Relaxed structures: Fm-3m HfC(100) on P42/mnm ZnF2(100)

4 cells of HfC(100) on 3 of ZnF2(100), with [001] along [010]; the film is strained by +1.4% and +1.1% in the plane and −0.2% along its normal. The learned potential PET-MAD placed the film on the substrate, for up to three pairs of terminations. DFT then relaxed up to 6 Å on each side of the interface, with the rest of the substrate held and the rest of the film rigid, and the same atoms of each slab alone.

The interface (20 C, 48 F, 20 Hf and 24 Zn atoms), relaxed in r2SCAN+rVV10:
112
Lattice="0 4.683 0 -9.3961 0 0 0 0 43.2" pbc="T T F"
F -6.267 1.725 6.779
F -3.135 1.725 6.779
F -0.003 1.725 6.779
Zn -7.832 2.306 7.752
Zn -4.7 2.306 7.752
Zn -1.568 2.306 7.752
F -6.265 3.37 8.629
F -3.133 3.37 8.629
F -0.001 3.37 8.629
F -7.829 0.973 9.242
F -4.697 0.973 9.242
F -1.565 0.973 9.242
Zn -9.395 0.006 10.127
Zn -6.263 0.006 10.127
Zn -3.131 0.006 10.127
F -7.829 3.748 11.031
F -4.696 3.748 11.031
F -1.564 3.748 11.031
F -6.264 1.41 11.565
F -3.132 1.41 11.565
F 0 1.41 11.565
Zn -7.83 2.341 12.472
Zn -4.698 2.341 12.472
Zn -1.566 2.341 12.472
F -6.264 3.265 13.395
F -3.132 3.265 13.395
F 0 3.265 13.395
F -7.83 0.924 13.89
F -4.698 0.924 13.89
F -1.566 0.924 13.89
Zn -6.264 0 14.813
Zn -3.132 0 14.813
Zn 0 0 14.813
F -7.83 3.76 15.737
F -4.698 3.76 15.737
F -1.566 3.76 15.737
F -6.264 1.418 16.231
F -3.132 1.418 16.231
F 0 1.418 16.231
Zn -7.83 2.341 17.155
Zn -4.698 2.341 17.155
Zn -1.566 2.341 17.155
F -6.264 3.265 18.078
F -3.132 3.265 18.078
F 0 3.265 18.078
F -7.83 0.924 18.573
F -4.698 0.924 18.573
F -1.566 0.924 18.573
Zn -6.264 0 19.496
Zn -3.132 0 19.496
Zn 0 0 19.496
F -4.698 3.765 20.333
F -7.868 3.789 20.488
F -1.528 3.789 20.488
F -6.343 1.446 20.846
F -3.052 1.448 20.845
F 0 1.466 20.971
Zn -4.698 2.331 21.652
Zn -7.854 2.345 21.913
Zn -1.542 2.345 21.913
F -6.203 3.288 22.631
F -3.192 3.287 22.632
F -4.697 0.819 22.874
F -9.395 3.193 23.134
F -7.784 1.084 23.438
F -1.61 1.084 23.436
Zn -6.282 0.078 23.958
Zn -3.112 0.078 23.958
F -7.164 3.349 25.041
F -2.227 3.349 25.041
Zn -9.394 3.045 25.051
F -4.696 0.302 25.151
C -9.393 3.075 27.048
C -7.041 0.764 27.248
C -2.349 0.764 27.248
Hf -6.991 3.06 27.196
Hf -2.4 3.06 27.196
Hf -9.393 0.741 27.289
Hf -4.695 0.754 27.257
C -4.695 3.031 27.267
C -9.393 0.736 29.456
Hf -7.034 0.732 29.505
C -4.695 0.725 29.524
Hf -2.356 0.732 29.505
Hf -9.393 3.078 29.527
C -7.059 3.084 29.5
Hf -4.695 3.086 29.518
C -2.331 3.084 29.5
Hf -9.393 0.736 31.809
C -7.043 0.737 31.809
Hf -4.695 0.736 31.809
C -2.345 0.737 31.809
C -9.393 3.079 31.809
Hf -7.044 3.077 31.809
C -4.694 3.079 31.809
Hf -2.346 3.077 31.809
C -9.394 0.735 34.13
Hf -7.043 0.737 34.081
C -4.696 0.735 34.13
Hf -2.345 0.737 34.081
Hf -9.392 3.078 34.081
C -7.045 3.077 34.13
Hf -4.694 3.078 34.081
C -2.347 3.077 34.13
Hf -9.393 0.735 36.327
Hf -4.696 0.735 36.327
Hf -7.045 3.077 36.327
Hf -2.346 3.077 36.327
C -7.044 0.735 36.401
C -2.346 0.735 36.401
C -9.393 3.076 36.401
C -4.695 3.076 36.401

The strained slab of Fm-3m HfC(100) alone (20 C and 20 Hf atoms), relaxed in r2SCAN+rVV10:
40
Lattice="0 4.683 0 -9.3961 0 0 0 0 22.4" pbc="T T F"
C -7.041 0.807 6.604
C -2.342 0.807 6.604
C -9.389 3.148 6.604
C -4.691 3.148 6.604
Hf -9.389 0.807 6.676
Hf -4.691 0.807 6.676
Hf -7.04 3.149 6.676
Hf -2.342 3.149 6.676
C -9.389 0.807 8.88
Hf -7.04 0.807 8.915
C -4.691 0.807 8.88
Hf -2.342 0.807 8.915
Hf -9.389 3.149 8.915
C -7.04 3.149 8.88
Hf -4.691 3.149 8.915
C -2.342 3.149 8.88
Hf -9.389 0.807 11.201
C -7.04 0.808 11.2
Hf -4.691 0.807 11.201
C -2.342 0.808 11.2
C -9.389 3.15 11.2
Hf -7.04 3.148 11.201
C -4.691 3.15 11.2
Hf -2.342 3.148 11.201
C -9.391 0.806 13.522
Hf -7.039 0.808 13.472
C -4.693 0.806 13.522
Hf -2.341 0.808 13.472
Hf -9.388 3.149 13.472
C -7.042 3.148 13.522
Hf -4.69 3.149 13.472
C -2.344 3.148 13.522
Hf -9.39 0.806 15.718
Hf -4.692 0.806 15.718
Hf -7.041 3.148 15.718
Hf -2.343 3.148 15.718
C -7.041 0.806 15.793
C -2.342 0.806 15.793
C -9.389 3.147 15.793
C -4.691 3.147 15.793
